Relaxed surfaces of Bi2AsS2 (C2/m)

Miller indices refer to the conventional cell with roughly a = 11.0 Å, b = 4.1 Å, c = 12.8 Å, beta = 112.3°. A slab's termination, or an adsorbate's site, needn't be the most stable one. Unless it was free, the lattice is the bulk crystal's, which may come from another functional.

A (001) slab (4 As, 8 Bi and 8 S atoms), relaxed in r2SCAN+rVV10 with the first 8 atoms held:
20
Lattice="5.7874 0 0 -2.8442 7.5995 0 0 0 26.1538" pbc="T T F"
Bi 1.965 0.736 11.948
Bi 0.543 4.535 11.948
S 3.976 3.654 12.763
S 2.554 7.454 12.763
Bi 4.557 1.706 14.645
Bi 3.135 5.505 14.645
S 1.144 2.594 14.92
S -0.278 6.394 14.92
S 1.627 0.539 7.254
Bi 2.311 7.2 7.844
Bi 2.685 2.967 8.175
As 4.361 1.44 9.75
As 2.95 5.391 9.887
As 0.721 2.483 10.142
As -0.574 6.225 10.084
S 3.796 3.611 16.687
S 2.402 7.357 16.709
Bi 1.712 0.867 17.039
Bi 0.452 4.246 17.049
S 0.787 2.462 18.822

A (001) slab (2 As, 4 Bi and 4 S atoms), relaxed in r2SCAN+rVV10:
10
Lattice="4.0572 0 0 2.0286 5.4203 0 0 0 24.3075" pbc="T T F"
S 4.057 4.095 7.64
Bi 2.029 1.097 7.676
S 4.057 1.243 9.429
Bi 2.029 4.056 10.183
As 4.057 4.686 11.998
As 2.029 1.674 12.31
Bi 4.057 2.304 14.125
S 2.029 5.117 14.878
Bi 4.057 5.263 16.631
S 2.029 2.265 16.668

A (001) slab (8 As, 16 Bi and 16 S atoms), relaxed in r2SCAN+rVV10 with the first 22 atoms held:
40
Lattice="5.7874 0 0 -2.8442 7.5995 0 0 0 37.8477" pbc="T T F"
S 3.976 3.654 12.763
S 2.554 7.454 12.763
Bi 4.557 1.706 14.645
Bi 3.135 5.505 14.645
S 1.144 2.594 14.92
S -0.278 6.394 14.92
S 3.83 3.599 16.767
S 2.408 7.399 16.767
Bi 1.839 0.688 17.043
Bi 0.417 4.488 17.043
S 0.998 2.54 18.924
S -0.424 6.339 18.924
Bi 4.431 1.658 19.739
Bi 3.009 5.458 19.739
As 4.116 3.706 21.588
As 2.694 7.506 21.588
As 2.009 0.752 21.793
As 0.587 4.552 21.793
Bi 1.694 2.8 23.642
Bi 0.272 6.6 23.642
S -0.66 1.919 24.457
S -2.083 5.719 24.457
S 1.572 0.54 7.305
Bi 2.234 7.255 7.857
Bi 2.62 3.002 8.232
As 4.335 1.491 9.799
As 2.862 5.41 9.877
As -0.643 6.205 10.015
As 0.703 2.517 10.241
Bi 1.977 0.641 11.909
Bi 0.543 4.679 11.976
Bi 2.711 7.465 26.296
Bi 4.324 3.796 26.414
S 0.898 4.681 26.541
S 2.239 0.818 26.805
S 4.896 1.869 28.401
S 3.487 5.619 28.414
Bi 1.538 2.505 28.799
Bi -0.055 6.718 28.846
S 1.866 0.726 30.594
